Relaxed crystal structures

CaCeO3 (Pnma), relaxed in r2SCAN:
{"group": "Pnma", "cell": {"a": 6.027, "b": 8.458, "c": 5.8}, "sites": [["Ca", "4c", 0.0523, 0.25, 0.4854], ["Ce", "4a", 0, 0, 0], ["O", "4c", 0.4289, 0.25, 0.6335], ["O", "8d", 0.1915, 0.5723, 0.6901]]}

AlCrO3 (R-3), relaxed in r2SCAN:
{"group": "R-3", "cell": {"a": 4.845, "c": 13.405}, "sites": [["Cr", "6c", 0, 0, 0.3476], ["Al", "6c", 0, 0, 0.1492], ["O", "18f", 0.3108, 0.0098, 0.2467]]}

CoAlO3 (R-3), relaxed in r2SCAN:
{"group": "R-3", "cell": {"a": 4.777, "c": 12.929}, "sites": [["Co", "6c", 0, 0, 0.3444], ["Al", "6c", 0, 0, 0.1463], ["O", "18f", 0.3046, 0.0006, 0.2491]]}

AlBO3 (C2/c), relaxed in r2SCAN:
{"group": "C2/c", "cell": {"a": 8.467, "b": 7.965, "c": 4.537, "beta": 101.9}, "sites": [["Al", "4e", 0, 0.8988, 0.25], ["Al", "4e", 0, 0.2936, 0.25], ["B", "8f", 0.3037, 0.0854, 0.2057], ["O", "8f", 0.121, 0.0909, 0.1378], ["O", "8f", 0.378, 0.2292, 0.3683], ["O", "8f", 0.3543, 0.0642, 0.9021]]}

CoBO3 (C2/c), relaxed in r2SCAN:
{"group": "C2/c", "cell": {"a": 8.436, "b": 7.912, "c": 4.531, "beta": 100.83}, "sites": [["Co", "4e", 0, 0.9046, 0.25], ["Co", "4e", 0, 0.2805, 0.25], ["B", "8f", 0.3102, 0.0849, 0.2008], ["O", "8f", 0.1233, 0.094, 0.1394], ["O", "8f", 0.3757, 0.2329, 0.3628], ["O", "8f", 0.3558, 0.0631, 0.8984]]}

CoBO3 (P21/c), relaxed in r2SCAN:
{"group": "P2_1/c", "cell": {"a": 8.672, "b": 7.889, "c": 4.703, "beta": 107.48}, "sites": [["Co", "4e", 0.2539, 0.6543, 0.2094], ["Co", "4e", 0.2548, 0.0265, 0.193], ["B", "4e", 0.048, 0.3322, 0.2984], ["B", "4e", 0.5643, 0.8318, 0.2241], ["O", "4e", 0.8655, 0.3451, 0.1939], ["O", "4e", 0.1208, 0.4983, 0.3118], ["O", "4e", 0.1015, 0.2885, 0.6175], ["O", "4e", 0.3766, 0.8381, 0.1205], ["O", "4e", 0.6302, 0.9784, 0.3913], ["O", "4e", 0.608, 0.6855, 0.4359]]}
